Relaxed structures from a DFT study of the ligand transfer F* + SiCl2(CH3)2 → Cl* + SiFCl(CH3)2, which hands Cl to a top Al atom (originally bonded to 2 O and 2 F) on fluorinated α-Al2O3(0001), with 10.2 F per nm²

They can include metastable forms and reference structures, such as a clean host or a free molecule. Learned potentials proposed many of the starting structures, and made any amorphous part.

A slab (Al56C2Cl2F28H6O70Si), relaxed in r2SCAN+rVV10 with the first 42 atoms held:
165
Lattice="12.5758 0 0 -6.2879 10.891 0 0 0 27.5" pbc="T T F"
F 8.126 1.446 6.001
F 3.639 3.002 6.001
F -0.848 4.56 6
F 7.23 6.113 6.001
F 2.74 7.672 6
F -1.755 9.225 6
F 6.331 10.783 6
Al 0.031 0.167 7.603
Al 8.114 1.724 7.604
Al 3.624 3.28 7.603
Al -0.867 4.836 7.604
Al 7.217 6.391 7.604
Al 2.726 7.947 7.604
Al -1.766 9.503 7.603
F 8.436 0.029 8.319
F 3.944 1.584 8.319
F -0.547 3.14 8.318
F 7.538 4.697 8.318
F 3.046 6.253 8.318
F -1.445 7.808 8.318
F 6.639 9.364 8.318
O 11.106 0.622 8.385
O 1.325 1.072 8.357
O 6.614 2.178 8.385
O 9.409 2.628 8.357
O 2.123 3.734 8.385
O 4.918 4.184 8.357
O -2.368 5.29 8.385
O 0.427 5.74 8.357
O 5.716 6.846 8.385
O -4.065 7.295 8.357
O 1.225 8.402 8.385
O 4.02 8.852 8.357
O -3.267 9.957 8.384
O -0.472 10.407 8.357
Al 5.508 1.033 9.221
Al 1.017 2.589 9.221
Al 9.102 4.145 9.221
Al 4.61 5.701 9.221
Al 0.118 7.257 9.221
Al -4.372 8.813 9.221
Al 3.712 10.369 9.221
Al 2.664 0.471 9.544
Al 10.745 2.025 9.545
Al 6.255 3.581 9.542
Al 1.765 5.137 9.54
Al -2.728 6.693 9.544
Al 5.359 8.249 9.542
Al 0.866 9.806 9.544
O 4.291 0.105 10.468
O 6.815 0.521 10.488
O 9.607 0.899 10.472
O -0.203 1.664 10.469
O 2.32 2.083 10.484
O 5.119 2.454 10.462
O 7.884 3.223 10.467
O 10.407 3.636 10.487
O 0.626 4.011 10.465
O 3.388 4.782 10.458
O 5.918 5.197 10.482
O 8.712 5.567 10.469
O -1.101 6.333 10.467
O 1.422 6.751 10.487
O 4.221 7.127 10.465
O 6.986 7.89 10.469
O -3.067 8.307 10.49
O -0.271 8.679 10.468
O 2.493 9.446 10.469
O 5.017 9.861 10.488
O -4.76 10.235 10.469
Al 0.016 0.009 11.295
Al 8.093 1.568 11.303
Al 3.61 3.126 11.29
Al -0.884 4.676 11.291
Al 7.201 6.231 11.297
Al 2.709 7.79 11.292
Al -1.779 9.344 11.299
Al 5.375 1.031 11.826
Al 0.889 2.583 11.819
Al 8.961 4.138 11.825
Al 4.48 5.701 11.812
Al -0.012 7.254 11.82
Al -4.502 8.81 11.822
Al 3.575 10.367 11.823
O 11.151 0.512 12.634
O 3.854 1.691 12.627
O 6.676 2.064 12.613
O 2.17 3.626 12.626
O 4.69 4.057 12.618
O -2.323 5.179 12.628
O 0.204 5.595 12.648
O 2.968 6.366 12.642
O 5.765 6.741 12.626
O 1.272 8.296 12.629
O -3.217 9.851 12.64
O 8.356 0.135 12.671
O 1.103 0.927 12.652
O 9.19 2.482 12.655
O -0.624 3.248 12.65
O 7.451 4.802 12.659
O 8.291 7.152 12.653
O -1.524 7.92 12.65
O 3.798 8.712 12.654
O 6.561 9.474 12.655
O -0.694 10.265 12.663
Al 2.744 0.578 13.585
Al 10.813 2.125 13.574
Al 6.294 3.665 13.597
Al 1.84 5.231 13.566
Al -2.659 6.794 13.573
Al 5.425 8.345 13.579
Al 0.926 9.908 13.596
Al 12.465 0.007 13.888
Al 7.948 1.562 13.901
Al 3.496 3.115 13.884
Al -1.014 4.667 13.882
Al 7.067 6.223 13.889
Al 2.58 7.782 13.881
Al -1.91 9.348 13.898
F 5.082 2.608 14.638
O 2.374 1.98 14.729
O 10.458 3.529 14.735
O 5.96 5.098 14.74
O 1.48 6.634 14.721
O -3.014 8.198 14.74
O 5.068 9.755 14.74
O 6.849 0.428 14.772
F 9.527 1.005 14.831
O -0.423 1.52 14.763
O 7.668 3.081 14.764
F 0.549 4.122 14.809
O 3.171 4.632 14.754
F 8.635 5.681 14.818
O -1.327 6.179 14.757
F 4.145 7.236 14.8
O 6.767 7.744 14.762
F -0.339 8.747 14.799
O 2.265 9.289 14.77
F -4.84 10.347 14.815
O -2.209 10.862 14.787
Al 0.875 2.43 15.507
Al 8.956 3.988 15.506
Al 4.458 5.531 15.518
Al -0.018 7.054 15.507
Al -4.518 8.654 15.509
Al 3.561 10.202 15.496
Al 5.367 0.787 15.689
F 5.127 1.872 16.922
F 0.84 2.668 17.12
F 8.944 4.207 17.125
F 4.426 5.84 17.12
F 0.019 7.131 17.139
F -4.52 8.913 17.12
F 3.502 10.412 17.121
Cl -0.622 10.019 17.403
H 8.268 1.24 17.743
H 6.966 2.297 18.357
C 7.628 1.468 18.596
H 2.188 9.212 18.981
Si 0.41 10.865 19.119
H 8.285 1.766 19.417
C 1.393 9.426 19.699
H 0.771 8.538 19.811
Cl 5.205 0.443 20.418
H 1.851 9.658 20.663

A slab (Al56C2Cl2F28H6O70Si), relaxed in r2SCAN+rVV10 with the first 42 atoms held:
165
Lattice="12.5758 0 0 -6.2879 10.891 0 0 0 27.5" pbc="T T F"
F 8.126 1.446 6.001
F 3.639 3.002 6.001
F -0.848 4.56 6
F 7.23 6.113 6.001
F 2.74 7.672 6
F -1.755 9.225 6
F 6.331 10.783 6
Al 0.031 0.167 7.603
Al 8.114 1.724 7.604
Al 3.624 3.28 7.603
Al -0.867 4.836 7.604
Al 7.217 6.391 7.604
Al 2.726 7.947 7.604
Al -1.766 9.503 7.603
F 8.436 0.029 8.319
F 3.944 1.584 8.319
F -0.547 3.14 8.318
F 7.538 4.697 8.318
F 3.046 6.253 8.318
F -1.445 7.808 8.318
F 6.639 9.364 8.318
O 11.106 0.622 8.385
O 1.325 1.072 8.357
O 6.614 2.178 8.385
O 9.409 2.628 8.357
O 2.123 3.734 8.385
O 4.918 4.184 8.357
O -2.368 5.29 8.385
O 0.427 5.74 8.357
O 5.716 6.846 8.385
O -4.065 7.295 8.357
O 1.225 8.402 8.385
O 4.02 8.852 8.357
O -3.267 9.957 8.384
O -0.472 10.407 8.357
Al 5.508 1.033 9.221
Al 1.017 2.589 9.221
Al 9.102 4.145 9.221
Al 4.61 5.701 9.221
Al 0.118 7.257 9.221
Al -4.372 8.813 9.221
Al 3.712 10.369 9.221
Al 2.662 0.47 9.542
Al 10.748 2.026 9.543
Al 6.254 3.581 9.545
Al 1.764 5.138 9.542
Al -2.727 6.693 9.54
Al 5.356 8.249 9.544
Al 0.867 9.805 9.542
O 4.289 0.109 10.469
O 6.814 0.526 10.489
O 9.612 0.9 10.47
O -0.201 1.661 10.469
O 2.323 2.077 10.488
O 5.116 2.454 10.471
O 7.882 3.22 10.469
O 10.405 3.639 10.484
O 0.628 4.01 10.461
O 3.392 4.779 10.466
O 5.915 5.192 10.487
O 8.711 5.567 10.465
O -1.104 6.338 10.458
O 1.426 6.753 10.483
O 4.22 7.124 10.469
O 6.983 7.89 10.468
O -3.069 8.306 10.488
O -0.27 8.682 10.467
O 2.494 9.446 10.47
O 5.016 9.862 10.492
O -4.761 10.235 10.469
Al 0.017 0.009 11.299
Al 8.1 1.565 11.296
Al 3.602 3.124 11.3
Al -0.881 4.682 11.289
Al 7.2 6.232 11.291
Al 2.709 7.787 11.298
Al -1.782 9.346 11.294
Al 5.373 1.031 11.822
Al 0.884 2.587 11.825
Al 8.973 4.14 11.819
Al 4.47 5.695 11.824
Al -0.012 7.258 11.813
Al -4.503 8.81 11.821
Al 3.582 10.366 11.823
O 11.155 0.516 12.641
O 6.661 2.067 12.632
O -0.638 3.247 12.627
O 2.184 3.62 12.613
O -2.322 5.182 12.626
O 0.197 5.613 12.619
O 5.761 6.735 12.627
O 8.289 7.151 12.649
O -1.522 7.923 12.645
O 1.273 8.298 12.63
O -3.219 9.852 12.632
O 8.358 0.138 12.656
O 1.103 0.929 12.663
O 3.864 1.691 12.666
O 9.188 2.483 12.653
O 4.697 4.039 12.651
O 7.46 4.804 12.65
O 2.959 6.358 12.659
O 3.799 8.708 12.654
O 6.561 9.476 12.652
O -0.693 10.268 12.655
Al 2.726 0.573 13.592
Al 10.828 2.134 13.584
Al 6.319 3.679 13.574
Al 1.802 5.221 13.597
Al -2.652 6.789 13.566
Al 5.426 8.349 13.574
Al 0.933 9.903 13.582
Al 12.463 0.012 13.898
Al 7.972 1.563 13.888
Al 3.459 3.119 13.896
Al -0.995 4.671 13.882
Al 7.07 6.222 13.881
Al 2.576 7.779 13.89
Al -1.911 9.34 13.886
F 0.588 4.165 14.641
O 6.861 0.422 14.743
O 10.46 3.536 14.73
O 5.965 5.084 14.732
O 1.468 6.654 14.74
O -3.012 8.191 14.723
O 5.07 9.754 14.74
F 9.533 1.013 14.816
O -0.412 1.527 14.787
O 2.363 1.982 14.765
F 5.04 2.568 14.811
O 7.661 3.076 14.762
O 3.175 4.635 14.764
F 8.63 5.676 14.817
O -1.323 6.186 14.755
F 4.142 7.234 14.822
O 6.756 7.734 14.754
F -0.348 8.79 14.808
O 2.275 9.3 14.767
F -4.833 10.307 14.807
O -2.223 10.849 14.773
Al 5.356 0.879 15.506
Al 8.959 3.983 15.506
Al 4.466 5.538 15.507
Al -0.035 7.085 15.517
Al -4.513 8.609 15.507
Al 3.568 10.211 15.51
Al 0.886 2.328 15.683
F 0.672 3.427 16.918
F 5.305 1.158 17.118
F 8.941 4.19 17.126
F 4.461 5.743 17.128
F -0.059 7.358 17.126
F -4.5 8.692 17.136
F 3.579 10.481 17.121
Cl 1.212 0.701 17.412
H 2.635 3.829 18.317
H 3.775 2.465 18.496
C 2.931 2.991 18.947
H -0.463 3.247 19.07
Si 1.531 1.839 19.241
H -0.839 1.67 19.798
C -0.11 2.48 19.757
H 3.265 3.385 19.91
Cl 2.123 0.34 20.496
H -0.026 2.911 20.757

A slab (Al56C2Cl2F28H6O70Si), relaxed in r2SCAN+rVV10 with the first 42 atoms held:
165
Lattice="12.5758 0 0 -6.2879 10.891 0 0 0 27.5" pbc="T T F"
F 8.126 1.446 6.001
F 3.639 3.002 6.001
F -0.848 4.56 6
F 7.23 6.113 6.001
F 2.74 7.672 6
F -1.755 9.225 6
F 6.331 10.783 6
Al 0.031 0.167 7.603
Al 8.114 1.724 7.604
Al 3.624 3.28 7.603
Al -0.867 4.836 7.604
Al 7.217 6.391 7.604
Al 2.726 7.947 7.604
Al -1.766 9.503 7.603
F 8.436 0.029 8.319
F 3.944 1.584 8.319
F -0.547 3.14 8.318
F 7.538 4.697 8.318
F 3.046 6.253 8.318
F -1.445 7.808 8.318
F 6.639 9.364 8.318
O 11.106 0.622 8.385
O 1.325 1.072 8.357
O 6.614 2.178 8.385
O 9.409 2.628 8.357
O 2.123 3.734 8.385
O 4.918 4.184 8.357
O -2.368 5.29 8.385
O 0.427 5.74 8.357
O 5.716 6.846 8.385
O -4.065 7.295 8.357
O 1.225 8.402 8.385
O 4.02 8.852 8.357
O -3.267 9.957 8.384
O -0.472 10.407 8.357
Al 5.508 1.033 9.221
Al 1.017 2.589 9.221
Al 9.102 4.145 9.221
Al 4.61 5.701 9.221
Al 0.118 7.257 9.221
Al -4.372 8.813 9.221
Al 3.712 10.369 9.221
Al 2.664 0.471 9.543
Al 10.745 2.025 9.545
Al 6.255 3.581 9.543
Al 1.764 5.137 9.541
Al -2.728 6.692 9.543
Al 5.358 8.25 9.542
Al 0.866 9.806 9.541
O 4.29 0.107 10.466
O 6.815 0.522 10.487
O 9.609 0.899 10.471
O -0.203 1.665 10.471
O 2.32 2.084 10.485
O 5.12 2.455 10.463
O 7.883 3.222 10.468
O 10.406 3.635 10.488
O 0.626 4.011 10.467
O 3.387 4.783 10.459
O 5.917 5.198 10.482
O 8.712 5.567 10.47
O -1.101 6.331 10.469
O 1.422 6.749 10.489
O 4.221 7.127 10.467
O 6.985 7.89 10.47
O -3.068 8.305 10.488
O -0.27 8.678 10.466
O 2.494 9.445 10.469
O 5.018 9.862 10.49
O -4.761 10.235 10.469
Al 0.017 0.011 11.296
Al 8.094 1.567 11.303
Al 3.611 3.127 11.292
Al -0.886 4.673 11.294
Al 7.2 6.23 11.297
Al 2.709 7.79 11.293
Al -1.778 9.346 11.289
Al 5.376 1.032 11.827
Al 0.889 2.585 11.822
Al 8.957 4.138 11.827
Al 4.479 5.703 11.813
Al -0.013 7.25 11.818
Al -4.504 8.809 11.819
Al 3.579 10.367 11.821
O 11.154 0.513 12.635
O 3.859 1.696 12.628
O 6.672 2.062 12.62
O 2.168 3.626 12.631
O 4.688 4.062 12.618
O -2.324 5.177 12.632
O 2.969 6.367 12.649
O 5.763 6.744 12.629
O -1.527 7.915 12.643
O 1.275 8.291 12.624
O -3.219 9.852 12.632
O 8.357 0.136 12.661
O 1.105 0.929 12.656
O 9.187 2.484 12.655
O -0.624 3.248 12.658
O 7.447 4.801 12.662
O 0.203 5.593 12.653
O 8.289 7.151 12.651
O 3.8 8.711 12.654
O 6.563 9.476 12.657
O -0.693 10.262 12.652
Al 2.752 0.582 13.579
Al 10.807 2.125 13.579
Al 6.284 3.662 13.61
Al 1.837 5.234 13.57
Al -2.659 6.789 13.572
Al 5.425 8.351 13.578
Al 0.936 9.898 13.576
Al 12.464 0.008 13.89
Al 7.944 1.56 13.901
Al 3.505 3.116 13.888
Al -1.014 4.67 13.89
Al 7.066 6.225 13.886
Al 2.579 7.778 13.887
Al -1.917 9.339 13.878
O 2.381 1.978 14.73
F 5.07 2.656 14.67
O 10.456 3.532 14.743
O 5.962 5.107 14.745
O 1.469 6.638 14.729
O -3.015 8.194 14.73
O 5.065 9.758 14.742
O 6.872 0.403 14.763
F 9.532 1.012 14.81
O -0.424 1.521 14.77
O 7.665 3.077 14.77
F 0.542 4.116 14.835
O 3.161 4.635 14.756
F 8.635 5.682 14.816
O -1.324 6.185 14.762
F 4.14 7.233 14.822
O 6.766 7.746 14.765
F -0.338 8.764 14.772
O 2.273 9.288 14.764
F -4.842 10.347 14.823
O -2.214 10.856 14.769
Al 0.882 2.425 15.499
Al 8.95 3.989 15.506
Al 4.453 5.532 15.511
Al -0.029 7.091 15.513
Al -4.513 8.653 15.5
Al 3.556 10.212 15.503
Al 5.434 0.469 15.77
F -0.774 10.215 16.979
F 0.94 2.594 17.127
F 8.91 4.22 17.124
F 4.429 5.735 17.132
F -0.024 7.262 17.135
F -4.49 8.909 17.116
F 3.503 10.481 17.115
Cl 5.362 2.185 17.317
H -2.969 10.428 18.282
H 2.491 1.102 18.517
C 3.214 0.401 18.939
Si 4.822 1.224 19.237
H 0.149 10.284 19.163
C 6.286 0.27 19.791
H 7.183 0.889 19.775
H 2.818 0.051 19.896
Cl 4.583 2.898 20.372
H -0.172 10.84 20.822
